Relaxed point defects in Ba3Zn2B3O9F (Pnma)

Each is one defect in a periodic cell, named by the atoms that it adds and removes. Nearby atoms may have rearranged, and its site needn't be the most stable one. Unless it was free, the lattice is the bulk crystal's, which may come from another functional.

One B vacancy (B23Ba24F8O72Zn16, charge -2, atomic moments summing to 0.8 μB), relaxed in r2SCAN:
143
Lattice="-8.1255 0 7.138 -8.1255 0 -7.138 0 -17.3863 0" pbc="T T T"
Zn -8.635 -15.936 -6.459
Zn -8.634 -10.145 -6.459
Ba -8.431 -6.599 -4.677
Ba -8.429 -2.095 -4.677
O -8.851 -16.47 -4.64
O -8.851 -9.61 -4.639
Ba -10.725 -13.046 -4.484
O -10.688 -8.132 -4.396
O -10.686 -0.564 -4.399
B -10.155 -16.683 -4.251
B -10.155 -9.4 -4.251
B -10.663 -4.346 -4.053
O -5.409 -14.422 -3.961
O -5.407 -11.657 -3.964
F -8.255 -13.04 -3.935
O -10.911 -15.658 -3.72
O -10.91 -10.426 -3.722
O -5.361 -6.864 -3.465
O -5.36 -1.829 -3.469
O -10.915 -5.515 -3.352
O -10.909 -3.179 -3.345
F -8.105 -4.35 -3.131
Zn -11.655 -7.288 -2.954
Zn -11.652 -1.406 -2.955
B -6.034 -7.92 -2.871
Zn -3.484 -7.287 -2.927
Zn -3.483 -1.407 -2.93
B -6.034 -0.774 -2.873
O -5.395 -16.971 -2.687
O -5.393 -9.109 -2.685
Ba -7.518 -15.178 -2.57
Ba -7.513 -10.906 -2.57
Ba -5.558 -4.341 -2.584
O -7.352 -7.751 -2.493
O -7.352 -0.946 -2.495
O -10.239 -13.042 -1.657
O -2.017 -13.043 -1.664
O -6.097 -13.041 -1.487
Ba -11.893 -15.266 -1.09
Ba -3.83 -15.194 -1.134
Ba -3.827 -10.887 -1.134
Ba -11.892 -10.817 -1.087
O -11.471 -7.762 -1.132
O -3.317 -7.79 -1.1
O -11.47 -0.929 -1.133
O -3.317 -0.903 -1.102
Ba -9.625 -4.342 -0.995
Ba -1.483 -4.344 -0.993
O -9.627 -16.84 -0.844
O -1.478 -16.814 -0.777
O -1.478 -9.264 -0.774
O -9.63 -9.24 -0.842
B -10.172 -7.992 -0.719
B -2.024 -8.013 -0.674
Zn -7.578 -7.29 -0.668
Zn -7.577 -1.404 -0.669
B -10.17 -0.701 -0.721
B -2.025 -0.679 -0.676
F -12.145 -4.347 -0.476
F -4.028 -4.348 -0.456
B -9.772 -13.041 -0.37
B -1.548 -13.041 -0.373
O -14.907 -5.514 -0.336
O -6.827 -5.516 -0.26
O -14.912 -3.182 -0.338
O -6.824 -3.178 -0.264
O -9.455 -6.939 -0.169
O -9.454 -1.754 -0.171
O -1.319 -6.949 -0.13
O -1.32 -1.742 -0.13
O -14.858 -15.699 0.174
O -6.803 -15.662 0.156
O -14.857 -10.381 0.173
O -6.804 -10.418 0.157
O -9.549 -14.211 0.347
O -1.334 -14.213 0.329
O -9.546 -11.87 0.343
O -1.332 -11.867 0.324
F -12.245 -13.039 0.401
B -14.705 -4.347 0.388
B -6.58 -4.346 0.441
Zn -8.712 -15.926 0.603
F -4.128 -13.038 0.553
Zn -8.712 -10.154 0.603
B -14.181 -16.778 0.698
B -6.088 -16.712 0.691
B -6.089 -9.368 0.691
B -14.18 -9.302 0.699
O -6.621 -8.105 0.798
O -6.619 -0.59 0.798
O -14.807 -8.08 0.864
O -14.806 -0.615 0.862
O -12.845 -16.7 1.043
Ba -6.733 -13.044 1.048
O -12.844 -9.379 1.043
O -4.784 -16.514 1.103
O -4.785 -9.566 1.102
Ba -12.473 -6.56 1.092
Ba -4.35 -6.591 1.087
Ba -12.471 -2.131 1.089
Ba -4.348 -2.099 1.086
Ba -14.664 -13.042 1.252
O -14.295 -4.345 1.691
O -6.103 -4.345 1.724
O -10.216 -4.346 1.828
O -2.056 -4.344 1.806
O -8.788 -16.573 2.416
O -8.789 -9.508 2.416
Ba -8.409 -6.58 2.429
Ba -8.407 -2.112 2.427
Ba -11.049 -13.042 2.723
O -10.665 -8.086 2.718
O -10.664 -0.609 2.715
B -10.085 -16.748 2.859
Zn -12.69 -16.043 2.864
Zn -4.663 -15.94 2.914
Zn -4.662 -10.144 2.913
Zn -12.689 -10.036 2.864
B -10.085 -9.333 2.862
B -10.621 -4.346 3.138
F -8.317 -13.039 3.155
O -5.463 -14.211 3.303
O -5.463 -11.871 3.304
O -10.767 -15.72 3.461
O -10.767 -10.361 3.466
O -5.422 -6.975 3.686
O -5.419 -1.719 3.687
O -10.824 -5.515 3.855
O -10.82 -3.178 3.858
B -5.682 -13.041 4.023
F -8.075 -4.349 3.983
B -6.133 -8.021 4.252
B -6.132 -0.674 4.252
O -5.587 -16.813 4.388
O -5.585 -9.269 4.386
Ba -5.534 -4.343 4.514
Ba -7.903 -15.226 4.687
Ba -7.903 -10.857 4.689
O -7.433 -7.802 4.665
O -7.433 -0.895 4.664
O -6.145 -13.042 5.3
Zn -7.568 -7.274 6.485
Zn -7.569 -1.421 6.484

One interstitial F atom (B24Ba24F9O72Zn16, charge -1), loosely relaxed in r2SCAN:
145
Lattice="-8.1255 0 7.138 -8.1255 0 -7.138 0 -17.3863 0" pbc="T T T"
Zn -8.68 -15.967 -6.48
Zn -8.68 -10.118 -6.481
O -6.328 -4.347 -5.432
O -10.079 -4.347 -5.313
O -8.82 -16.474 -4.656
O -8.819 -9.616 -4.655
Ba -8.405 -6.553 -4.662
Ba -8.404 -2.144 -4.661
Ba -10.685 -13.043 -4.541
O -10.656 -8.143 -4.367
O -10.66 -0.559 -4.366
B -10.121 -16.694 -4.243
B -10.12 -9.395 -4.243
B -10.636 -4.35 -4.066
F -8.149 -13.046 -3.996
O -5.367 -14.209 -3.833
O -5.376 -11.871 -3.828
O -10.839 -15.647 -3.692
O -10.84 -10.439 -3.69
O -5.404 -6.96 -3.429
O -10.912 -5.524 -3.384
O -10.914 -3.18 -3.378
O -5.406 -1.737 -3.427
B -5.602 -13.043 -3.12
F -8.117 -4.35 -3.04
B -6.113 -8.007 -2.863
Zn -11.634 -7.281 -2.936
Zn -3.514 -7.239 -2.917
Zn -3.515 -1.461 -2.916
Zn -11.634 -1.421 -2.932
B -6.114 -0.69 -2.862
O -5.57 -16.818 -2.752
O -5.568 -9.265 -2.751
Ba -5.547 -4.349 -2.512
Ba -7.825 -15.279 -2.433
Ba -7.822 -10.81 -2.434
O -7.407 -7.804 -2.431
O -7.408 -0.892 -2.429
O -6.051 -13.046 -1.827
O -10.122 -13.043 -1.721
O -1.989 -13.044 -1.73
Ba -11.875 -15.277 -1.086
Ba -3.775 -15.277 -1.109
Ba -11.873 -10.808 -1.085
Ba -3.774 -10.809 -1.108
O -3.363 -7.902 -1.131
O -11.436 -7.758 -1.103
O -11.436 -0.942 -1.1
O -3.362 -0.799 -1.13
Ba -9.749 -4.347 -0.995
Ba -1.408 -4.346 -0.975
O -9.624 -16.828 -0.798
O -1.478 -16.788 -0.831
O -9.623 -9.257 -0.799
O -1.475 -9.296 -0.833
B -2.06 -8.055 -0.709
B -10.136 -7.986 -0.688
B -10.136 -0.712 -0.686
B -2.06 -0.644 -0.708
Zn -7.501 -7.154 -0.623
Zn -7.5 -1.543 -0.621
F -12.261 -4.353 -0.538
F -3.88 -4.351 -0.486
B -9.65 -13.043 -0.437
B -1.544 -13.042 -0.436
O -14.975 -5.522 -0.335
O -6.523 -5.537 -0.306
O -14.972 -3.177 -0.34
O -6.522 -3.16 -0.307
O -1.373 -6.997 -0.148
O -9.41 -6.944 -0.144
O -9.409 -1.753 -0.143
O -1.371 -1.701 -0.148
O -14.917 -15.648 0.146
O -14.917 -10.441 0.145
O -6.776 -15.655 0.157
O -6.774 -10.43 0.156
O -9.414 -14.214 0.27
O -1.313 -14.208 0.279
O -9.406 -11.872 0.267
O -1.318 -11.875 0.277
B -14.792 -4.349 0.384
F -12.215 -13.039 0.462
F -4.09 -13.042 0.452
B -6.533 -4.349 0.496
B -14.222 -16.71 0.695
B -6.076 -16.715 0.715
Zn -8.659 -15.988 0.657
Zn -8.657 -10.094 0.656
B -14.224 -9.377 0.693
B -6.076 -9.369 0.715
O -14.802 -8.138 0.82
O -14.797 -0.564 0.822
O -6.646 -8.134 0.852
O -6.644 -0.565 0.853
Ba -14.762 -13.044 0.987
Ba -6.631 -13.044 0.989
O -12.916 -16.522 1.101
O -4.768 -16.506 1.118
O -12.918 -9.562 1.1
O -4.769 -9.578 1.12
Ba -12.55 -6.527 1.077
Ba -4.321 -6.537 1.066
F -8.223 -4.349 1.09
Ba -12.545 -2.175 1.08
Ba -4.318 -2.163 1.066
O -5.834 -4.35 1.712
O -10.994 -4.355 1.909
O -8.857 -16.507 2.477
O -8.858 -9.579 2.477
Ba -8.454 -6.597 2.496
Ba -8.454 -2.1 2.498
Ba -10.682 -13.045 2.601
O -10.724 -8.126 2.743
O -10.723 -0.574 2.745
B -10.165 -16.712 2.875
Zn -12.755 -15.981 2.917
Zn -4.598 -15.974 2.932
Zn -12.756 -10.103 2.916
Zn -4.599 -10.111 2.934
B -10.166 -9.374 2.874
F -8.152 -13.043 3.128
O -5.361 -14.21 3.299
O -5.365 -11.874 3.303
B -10.841 -4.352 3.252
O -10.872 -15.657 3.421
O -10.874 -10.429 3.42
O -5.402 -7.001 3.727
O -5.402 -1.699 3.728
F -8.077 -4.35 3.947
B -5.59 -13.043 4.015
O -10.764 -5.526 3.999
O -10.766 -3.175 3.996
B -6.099 -8.048 4.283
B -6.099 -0.65 4.284
O -5.526 -16.792 4.427
O -5.527 -9.292 4.428
Ba -5.553 -4.349 4.435
Ba -7.826 -15.269 4.679
Ba -7.825 -10.818 4.68
O -7.411 -7.877 4.681
O -7.411 -0.819 4.682
O -6.041 -13.046 5.307
Zn -7.61 -7.286 6.48
Zn -7.607 -1.411 6.482

One interstitial O atom (B24Ba24F8O73Zn16, charge -2), loosely relaxed in r2SCAN:
145
Lattice="-8.1255 0 7.138 -8.1255 0 -7.138 0 -17.3863 0" pbc="T T T"
Zn -8.674 -15.97 -6.481
Zn -8.677 -10.115 -6.48
O -6.304 -4.345 -5.424
O -10.024 -4.346 -5.299
O -8.819 -16.45 -4.652
O -8.82 -9.641 -4.65
Ba -8.398 -6.535 -4.648
Ba -8.392 -2.165 -4.646
Ba -10.689 -13.044 -4.538
O -10.644 -8.152 -4.361
O -10.647 -0.549 -4.364
B -10.121 -16.682 -4.244
B -10.121 -9.406 -4.241
B -10.615 -4.349 -4.065
F -8.151 -13.046 -3.999
O -5.371 -14.21 -3.846
O -5.378 -11.872 -3.844
O -10.85 -15.636 -3.701
O -10.853 -10.45 -3.7
O -5.41 -6.98 -3.426
O -10.912 -5.524 -3.396
O -10.907 -3.175 -3.392
O -5.408 -1.72 -3.424
B -5.599 -13.043 -3.132
F -8.108 -4.351 -3.04
B -6.117 -8.023 -2.856
Zn -11.632 -7.273 -2.945
Zn -3.512 -7.237 -2.921
Zn -3.51 -1.461 -2.92
Zn -11.631 -1.429 -2.944
B -6.115 -0.677 -2.855
O -5.562 -16.805 -2.737
O -5.563 -9.28 -2.737
Ba -5.542 -4.354 -2.456
Ba -7.827 -15.282 -2.424
Ba -7.821 -10.805 -2.432
O -7.414 -7.838 -2.43
O -7.412 -0.861 -2.429
O -6.041 -13.046 -1.837
O -10.124 -13.042 -1.719
O -1.995 -13.043 -1.731
Ba -11.885 -15.279 -1.097
Ba -3.771 -15.285 -1.105
Ba -11.888 -10.808 -1.099
Ba -3.776 -10.798 -1.105
O -3.355 -7.901 -1.135
O -11.455 -7.802 -1.119
O -11.455 -0.899 -1.118
O -3.354 -0.801 -1.133
Ba -1.39 -4.35 -0.957
Ba -9.69 -4.351 -0.937
O -9.634 -16.798 -0.822
O -1.478 -16.785 -0.823
O -9.634 -9.289 -0.822
O -1.478 -9.3 -0.823
B -2.057 -8.052 -0.705
B -10.15 -8.017 -0.708
B -10.15 -0.684 -0.709
B -2.056 -0.647 -0.704
Zn -7.503 -7.107 -0.632
Zn -7.501 -1.593 -0.632
F -12.243 -4.352 -0.533
F -3.825 -4.349 -0.474
B -9.658 -13.043 -0.43
B -1.543 -13.043 -0.44
O -6.467 -5.558 -0.322
O -14.958 -5.524 -0.321
O -14.955 -3.176 -0.328
O -6.465 -3.141 -0.322
O -9.43 -6.978 -0.168
O -9.429 -1.722 -0.168
O -1.362 -7.001 -0.145
O -1.36 -1.698 -0.143
O -14.914 -15.643 0.145
O -6.781 -15.633 0.147
O -6.781 -10.453 0.146
O -14.917 -10.444 0.143
O -9.427 -14.213 0.279
O -1.31 -14.208 0.274
O -9.416 -11.873 0.275
O -1.308 -11.878 0.273
B -14.773 -4.348 0.395
F -12.222 -13.039 0.459
F -4.092 -13.041 0.455
Zn -8.663 -15.999 0.648
Zn -8.661 -10.084 0.649
B -6.738 -4.35 0.593
B -14.218 -16.705 0.697
B -6.092 -16.705 0.706
B -14.222 -9.382 0.694
B -6.093 -9.381 0.706
O -6.679 -8.161 0.843
O -14.798 -8.144 0.821
O -14.793 -0.557 0.823
O -6.676 -0.541 0.844
Ba -14.761 -13.044 0.985
Ba -6.63 -13.043 0.989
O -8.107 -4.348 1.036
O -12.914 -16.51 1.105
O -4.781 -16.496 1.107
O -12.917 -9.574 1.102
O -4.783 -9.588 1.109
Ba -12.531 -6.51 1.077
Ba -4.37 -6.487 1.064
Ba -12.53 -2.189 1.074
Ba -4.375 -2.215 1.058
O -5.8 -4.349 1.749
O -11.017 -4.352 1.934
O -8.862 -16.484 2.473
O -8.864 -9.602 2.474
Ba -8.442 -6.507 2.451
Ba -8.439 -2.192 2.457
Ba -10.693 -13.045 2.599
O -10.726 -8.131 2.737
O -10.724 -0.569 2.737
B -10.163 -16.712 2.875
Zn -12.747 -15.986 2.925
Zn -4.605 -15.981 2.922
Zn -12.752 -10.099 2.923
Zn -4.61 -10.104 2.924
B -10.166 -9.375 2.874
F -8.156 -13.043 3.135
O -5.366 -14.21 3.299
O -5.369 -11.875 3.301
B -10.854 -4.351 3.275
O -10.871 -15.658 3.435
O -10.875 -10.429 3.432
O -5.402 -7.011 3.736
O -5.401 -1.689 3.734
B -5.597 -13.043 4.013
O -10.766 -5.524 4.02
F -8.06 -4.352 4.016
O -10.764 -3.174 4.015
B -6.108 -8.054 4.284
B -6.107 -0.646 4.282
O -5.542 -16.78 4.416
O -5.545 -9.306 4.42
Ba -5.521 -4.351 4.414
Ba -7.835 -15.289 4.676
Ba -7.836 -10.8 4.673
O -7.416 -7.882 4.688
O -7.414 -0.817 4.687
O -6.048 -13.045 5.305
Zn -7.602 -7.279 6.48
Zn -7.599 -1.418 6.48

One interstitial O atom (B24Ba24F8O73Zn16, charge -1, atomic moments summing to 0.8 μB), relaxed in r2SCAN:
145
Lattice="-8.1255 0 7.138 -8.1255 0 -7.138 0 -17.3863 0" pbc="T T T"
Zn -8.671 -15.966 -6.479
Zn -8.673 -10.118 -6.479
O -6.282 -4.346 -5.416
O -10.075 -4.347 -5.277
O -8.823 -16.481 -4.658
O -8.825 -9.608 -4.657
Ba -8.4 -6.541 -4.645
Ba -8.395 -2.156 -4.641
Ba -10.686 -13.046 -4.533
O -10.669 -8.139 -4.382
O -10.671 -0.56 -4.383
B -10.126 -16.697 -4.253
B -10.128 -9.39 -4.253
F -8.151 -13.044 -3.997
B -10.619 -4.349 -4.023
O -5.379 -14.209 -3.842
O -5.383 -11.872 -3.839
O -10.844 -15.648 -3.703
O -10.85 -10.437 -3.704
O -5.424 -6.984 -3.432
O -5.422 -1.717 -3.43
O -10.896 -5.519 -3.334
O -10.891 -3.181 -3.329
B -5.604 -13.042 -3.126
F -8.105 -4.352 -3.032
B -6.124 -8.033 -2.861
Zn -11.633 -7.278 -2.939
Zn -3.537 -7.259 -2.911
Zn -3.534 -1.452 -2.91
Zn -11.632 -1.424 -2.937
B -6.122 -0.668 -2.86
O -5.558 -16.804 -2.734
O -5.557 -9.281 -2.733
Ba -5.518 -4.347 -2.542
Ba -7.827 -15.279 -2.427
Ba -7.824 -10.811 -2.433
O -7.423 -7.854 -2.438
O -7.422 -0.847 -2.438
O -6.041 -13.045 -1.829
O -10.125 -13.041 -1.721
O -1.987 -13.044 -1.724
Ba -11.885 -15.282 -1.099
Ba -3.775 -15.275 -1.106
Ba -11.885 -10.805 -1.099
Ba -3.776 -10.814 -1.105
O -3.354 -7.904 -1.124
O -11.452 -7.778 -1.107
O -11.451 -0.922 -1.106
O -3.354 -0.799 -1.125
Ba -1.413 -4.347 -0.958
Ba -9.704 -4.344 -0.94
O -9.63 -16.819 -0.804
O -1.467 -16.79 -0.831
O -9.631 -9.266 -0.804
O -1.467 -9.297 -0.832
B -2.049 -8.056 -0.707
B -10.149 -7.998 -0.694
B -10.149 -0.701 -0.693
B -2.049 -0.645 -0.707
Zn -7.514 -7.138 -0.646
Zn -7.514 -1.56 -0.645
F -12.238 -4.351 -0.515
B -9.656 -13.041 -0.435
B -1.539 -13.044 -0.432
O -6.479 -5.552 -0.414
F -3.878 -4.35 -0.408
O -6.479 -3.148 -0.413
O -14.957 -5.522 -0.312
O -14.955 -3.177 -0.316
O -9.425 -6.954 -0.151
O -1.364 -6.996 -0.148
O -9.425 -1.744 -0.148
O -1.362 -1.704 -0.147
O -14.91 -15.647 0.145
O -14.911 -10.437 0.144
O -6.783 -15.652 0.165
O -6.782 -10.433 0.162
O -9.423 -14.212 0.274
O -1.314 -14.21 0.285
O -9.412 -11.871 0.27
O -1.308 -11.876 0.281
B -6.695 -4.35 0.398
B -14.769 -4.348 0.407
F -12.215 -13.036 0.457
F -4.092 -13.039 0.459
B -14.214 -16.708 0.697
B -6.092 -16.724 0.71
Zn -8.667 -15.989 0.656
Zn -8.665 -10.091 0.656
B -14.216 -9.376 0.696
B -6.093 -9.361 0.708
O -14.79 -8.136 0.825
O -6.672 -8.13 0.839
O -14.787 -0.562 0.825
O -6.669 -0.57 0.84
Ba -14.758 -13.046 0.988
Ba -6.632 -13.046 0.98
Ba -4.351 -6.573 1.048
Ba -4.351 -2.124 1.043
O -12.909 -16.517 1.105
O -4.779 -16.531 1.109
O -12.91 -9.565 1.104
O -4.78 -9.552 1.109
Ba -12.525 -6.529 1.09
O -7.967 -4.351 1.111
Ba -12.522 -2.165 1.088
O -5.909 -4.349 1.683
O -10.87 -4.353 1.894
O -8.866 -16.508 2.477
O -8.866 -9.58 2.478
Ba -8.488 -6.581 2.503
Ba -8.488 -2.113 2.511
Ba -10.691 -13.047 2.604
O -10.741 -8.138 2.75
O -10.74 -0.567 2.751
B -10.172 -16.709 2.88
Zn -12.754 -15.977 2.923
Zn -4.601 -15.975 2.917
Zn -12.756 -10.108 2.921
Zn -4.608 -10.113 2.915
B -10.173 -9.382 2.88
F -8.154 -13.044 3.131
B -10.824 -4.354 3.247
O -5.364 -14.211 3.296
O -5.37 -11.873 3.297
O -10.871 -15.65 3.43
O -10.873 -10.439 3.43
O -5.402 -6.982 3.719
O -5.401 -1.718 3.718
B -5.593 -13.043 4.01
O -10.809 -5.528 3.998
F -8.07 -4.354 3.999
O -10.804 -3.179 3.998
B -6.099 -8.034 4.274
B -6.098 -0.666 4.273
O -5.529 -16.805 4.403
O -5.531 -9.282 4.405
Ba -5.557 -4.347 4.502
Ba -7.818 -15.282 4.677
Ba -7.819 -10.812 4.675
O -7.405 -7.86 4.687
O -7.404 -0.839 4.686
O -6.041 -13.044 5.303
Zn -7.599 -7.284 6.489
Zn -7.598 -1.414 6.49

One interstitial Ba atom (B24Ba25F8O72Zn16, charge +2), loosely relaxed in r2SCAN:
145
Lattice="-8.1255 0 7.138 -8.1255 0 -7.138 0 -17.3863 0" pbc="T T T"
Zn -8.699 -15.968 -6.474
Zn -8.689 -10.115 -6.473
O -6.387 -4.357 -5.569
O -8.79 -16.523 -4.655
O -8.79 -9.556 -4.656
Ba -8.445 -6.581 -4.701
Ba -8.449 -2.117 -4.705
Ba -10.684 -13.043 -4.537
B -10.767 -4.349 -4.405
O -10.675 -8.173 -4.306
O -10.677 -0.518 -4.309
B -10.079 -16.672 -4.195
B -10.079 -9.406 -4.196
O -5.52 -14.211 -3.851
F -8.183 -13.045 -3.944
O -5.535 -11.864 -3.844
O -11.124 -5.516 -3.737
O -11.111 -3.176 -3.742
O -10.739 -15.611 -3.613
O -10.74 -10.47 -3.617
O -5.483 -6.987 -3.517
O -5.49 -1.709 -3.52
B -5.68 -13.041 -3.128
F -8.214 -4.349 -3.06
B -6.172 -8.023 -2.899
Zn -11.661 -7.305 -2.91
Zn -3.621 -7.283 -2.945
Zn -11.655 -1.39 -2.912
Zn -3.628 -1.415 -2.945
B -6.18 -0.675 -2.901
O -5.629 -16.816 -2.772
O -5.619 -9.268 -2.772
Ba -5.614 -4.343 -2.833
O -13.328 -16.827 -2.535
O -13.313 -9.244 -2.531
Ba -7.837 -15.252 -2.431
Ba -7.835 -10.831 -2.435
O -7.444 -7.79 -2.408
O -7.452 -0.909 -2.41
O -14.075 -13.049 -1.781
O -6.026 -13.045 -1.801
O -10.161 -13.04 -1.727
Ba -10.279 -4.347 -1.51
O -3.414 -7.962 -1.177
O -3.417 -0.733 -1.178
Ba -3.814 -15.232 -1.094
Ba -3.821 -10.847 -1.102
O -11.095 -7.059 -1.12
Ba -1.528 -4.344 -1.057
O -11.098 -1.639 -1.12
Ba -11.829 -15.199 -0.99
Ba -11.824 -10.878 -0.986
O -1.502 -16.756 -0.859
O -1.508 -9.337 -0.852
B -2.104 -8.106 -0.768
B -2.105 -0.596 -0.772
B -9.962 -7.619 -0.554
Zn -7.272 -7.174 -0.615
F -12.558 -4.351 -0.551
Zn -7.271 -1.524 -0.618
B -9.963 -1.08 -0.555
O -9.754 -17.119 -0.547
B -9.62 -13.041 -0.477
O -9.749 -8.965 -0.548
O -15.141 -5.509 -0.478
O -6.218 -5.541 -0.479
O -15.134 -3.183 -0.466
O -6.215 -3.156 -0.482
B -1.514 -13.047 -0.4
F -4.115 -4.353 -0.428
O -1.438 -7.016 -0.236
O -1.444 -1.688 -0.237
O -9.093 -6.686 0.038
O -9.092 -2.013 0.032
B -5.691 -4.348 0.128
O -14.926 -15.653 0.19
O -6.817 -15.695 0.2
O -9.359 -14.225 0.206
O -9.348 -11.858 0.203
O -14.915 -10.422 0.188
O -6.811 -10.385 0.196
O -1.342 -14.217 0.322
O -1.28 -11.886 0.319
B -14.903 -4.35 0.252
F -4.087 -13.025 0.458
F -12.204 -13.033 0.562
B -14.241 -16.732 0.701
Zn -8.708 -16.022 0.658
Zn -8.702 -10.061 0.659
B -14.231 -9.344 0.701
B -6.092 -16.699 0.801
B -6.089 -9.382 0.801
O -14.824 -8.107 0.836
O -14.833 -0.584 0.832
Ba -14.793 -13.036 1.036
Ba -6.618 -13.042 0.997
O -6.646 -8.125 0.976
Ba -8.229 -4.351 0.969
O -6.646 -0.571 0.974
O -12.92 -16.597 1.088
O -12.91 -9.477 1.087
Ba -4.213 -6.767 1.13
Ba -12.615 -6.538 1.073
Ba -12.627 -2.156 1.071
Ba -4.211 -1.926 1.124
O -4.79 -16.479 1.204
O -4.787 -9.6 1.205
O -5.62 -4.347 1.539
O -1.918 -4.355 1.589
O -10.779 -4.337 1.761
O -8.947 -16.333 2.555
Ba -10.607 -13.047 2.621
O -8.942 -9.756 2.556
O -10.763 -8.245 2.806
Ba -8.457 -7.147 2.799
Ba -8.461 -1.551 2.796
O -10.768 -0.459 2.803
B -10.268 -16.567 2.932
Zn -12.861 -15.937 2.885
Zn -12.859 -10.149 2.88
B -10.264 -9.524 2.931
Zn -4.505 -15.917 3.006
Zn -4.507 -10.163 3.008
F -8.097 -13.045 3.145
B -10.841 -4.347 3.125
O -5.352 -14.208 3.326
O -5.364 -11.863 3.338
O -11.012 -15.549 3.45
O -11.01 -10.544 3.445
F -8.151 -4.344 3.533
O -5.467 -7.007 3.842
O -5.458 -1.684 3.84
O -10.887 -5.537 3.853
O -10.906 -3.17 3.872
B -5.544 -13.04 4.048
Ba -5.658 -4.343 4.307
B -5.974 -8.137 4.439
B -5.976 -0.558 4.435
Ba -7.782 -15.163 4.772
Ba -7.786 -10.934 4.78
O -7.299 -8.183 4.83
O -7.301 -0.524 4.824
O -10.012 -13.04 5.42
Zn -7.666 -7.322 6.503
Zn -7.673 -1.374 6.5

One interstitial B atom (B25Ba24F8O72Zn16, charge +3), loosely relaxed in r2SCAN:
145
Lattice="-8.1255 0 7.138 -8.1255 0 -7.138 0 -17.3863 0" pbc="T T T"
Zn -8.686 -15.971 -6.519
Zn -8.689 -10.105 -6.522
O -6.227 -4.336 -5.374
O -10.189 -4.342 -5.309
O -8.824 -16.575 -4.713
O -8.829 -9.523 -4.71
Ba -8.412 -2.096 -4.658
Ba -10.691 -13.047 -4.576
Ba -8.415 -6.616 -4.648
O -10.718 -8.119 -4.434
O -10.716 -0.586 -4.435
B -10.131 -16.725 -4.306
B -10.135 -9.367 -4.302
F -8.193 -13.048 -4.006
B -10.649 -4.348 -4.024
O -5.532 -14.205 -3.887
O -5.561 -11.867 -3.874
O -10.817 -15.667 -3.757
O -10.823 -10.422 -3.748
O -5.404 -6.936 -3.395
O -5.385 -1.766 -3.389
O -10.899 -5.514 -3.309
O -10.887 -3.188 -3.294
B -5.698 -13.042 -3.15
F -8.069 -4.361 -3.095
Zn -3.553 -7.354 -2.942
Zn -11.631 -7.323 -2.943
Zn -11.63 -1.384 -2.945
Zn -3.53 -1.377 -2.935
B -6.098 -0.699 -2.85
B -6.106 -8.005 -2.847
O -5.538 -16.846 -2.723
O -5.524 -9.235 -2.71
Ba -5.534 -4.352 -2.632
Ba -7.861 -15.258 -2.506
Ba -7.857 -10.831 -2.499
O -7.416 -7.81 -2.46
O -7.409 -0.908 -2.466
Ba -13.355 -4.352 -2.319
O -10.212 -13.053 -1.818
O -6.041 -13.052 -1.829
Ba -11.913 -15.239 -1.134
Ba -3.758 -15.205 -1.112
Ba -3.754 -10.887 -1.108
Ba -11.908 -10.839 -1.121
O -11.473 -7.709 -1.095
O -3.293 -7.671 -1.116
Ba -9.602 -4.35 -1.062
O -11.48 -0.979 -1.1
O -3.306 -0.978 -1.117
O -1.498 -16.84 -0.855
O -1.509 -9.227 -0.851
O -9.634 -16.884 -0.817
O -9.632 -9.192 -0.799
Ba -1.53 -4.342 -0.79
B -2.001 -7.964 -0.709
B -10.184 -7.947 -0.671
Zn -7.614 -7.307 -0.657
Zn -7.616 -1.39 -0.659
B -10.189 -0.741 -0.679
B -2.008 -0.711 -0.711
B -9.718 -13.045 -0.548
B -1.509 -13.045 -0.464
F -4.074 -4.336 -0.352
O -14.843 -5.522 -0.291
O -14.9 -3.19 -0.301
O -6.758 -5.548 -0.249
O -6.799 -3.166 -0.245
O -9.462 -6.905 -0.089
O -1.272 -6.934 -0.132
F -11.978 -4.339 -0.098
O -9.468 -1.781 -0.093
O -1.293 -1.75 -0.136
O -14.918 -15.661 0.107
O -6.816 -15.648 0.139
O -9.479 -11.871 0.144
O -14.923 -10.423 0.106
O -6.809 -10.445 0.144
O -9.477 -14.206 0.166
O -1.301 -11.865 0.238
O -1.29 -14.208 0.262
B -6.797 -4.358 0.339
F -12.244 -13.041 0.441
F -4.091 -13.046 0.43
B -14.706 -4.348 0.454
Zn -8.716 -15.908 0.584
Zn -8.708 -10.179 0.59
B -14.22 -16.69 0.689
B -6.092 -16.685 0.665
B -14.223 -9.396 0.692
B -6.091 -9.403 0.669
O -6.662 -8.149 0.81
O -6.654 -0.558 0.802
Ba -6.639 -13.048 0.935
O -14.784 -8.146 0.86
O -14.78 -0.555 0.853
Ba -14.79 -13.033 0.977
O -12.914 -16.509 1.103
O -4.782 -16.525 1.06
O -12.918 -9.578 1.105
O -4.779 -9.555 1.061
Ba -12.567 -6.692 1.137
Ba -4.333 -6.721 1.108
Ba -12.569 -2 1.134
Ba -4.325 -1.972 1.098
O -6.853 -4.362 1.841
O -9.255 -4.353 2.131
O -8.963 -16.332 2.446
Ba -10.664 -13.045 2.526
O -8.965 -9.772 2.455
Ba -8.463 -7.201 2.491
Ba -8.444 -1.514 2.488
B -7.979 -4.361 2.554
O -10.783 -8.282 2.772
O -10.777 -0.44 2.769
B -10.265 -16.547 2.885
Zn -12.853 -15.91 2.913
Zn -4.576 -15.93 2.868
Zn -12.857 -10.177 2.915
Zn -4.581 -10.158 2.869
B -10.269 -9.56 2.891
F -8.141 -13.047 3.084
B -10.393 -4.354 3.157
O -5.373 -14.215 3.267
O -5.387 -11.869 3.262
O -10.981 -15.541 3.449
O -10.986 -10.565 3.454
O -10.808 -5.56 3.532
O -10.748 -3.147 3.594
O -5.413 -6.899 3.749
O -5.414 -1.802 3.746
F -7.838 -4.375 3.941
B -5.587 -13.042 3.973
O -5.444 -16.851 4.347
B -6.043 -8.012 4.29
B -6.044 -0.689 4.288
O -5.439 -9.234 4.351
Ba -7.789 -15.202 4.689
Ba -7.784 -10.889 4.697
O -7.353 -7.906 4.728
O -7.354 -0.796 4.726
O -6.025 -13.041 5.271
O -10.054 -13.057 5.374
Zn -7.528 -7.28 6.509
Zn -7.544 -1.411 6.509
